Relaxed structures: Cu6Sn5 with Fe on 2 of 12 Cu sites and Bi on 2 of 10 Sn sites

The cell and atoms relaxed within their starting symmetry. The learned potential PET-MAD chose the sites of any additives.

The crystal (Bi2Cu10Fe2Sn8), relaxed in r2SCAN:
{"group": "P-1", "cell": {"a": 6.646, "b": 6.662, "c": 9.899, "alpha": 82.89, "beta": 83.12, "gamma": 67.28}, "sites": [["Bi", "2i", 0.3683, 0.0484, 0.8512], ["Cu", "1a", 0, 0, 0], ["Cu", "1b", 0, 0, 0.5], ["Cu", "2i", 0.1833, 0.2078, 0.1085], ["Cu", "2i", 0.1954, 0.1999, 0.5989], ["Cu", "2i", 0.3879, 0.4229, 0.6933], ["Cu", "2i", 0.408, 0.3962, 0.2012], ["Fe", "2i", 0.1575, 0.831, 0.7446], ["Sn", "2i", 0.0479, 0.3763, 0.3559], ["Sn", "2i", 0.1863, 0.8077, 0.2529], ["Sn", "2i", 0.2343, 0.559, 0.965], ["Sn", "2i", 0.4442, 0.7732, 0.5351]]}
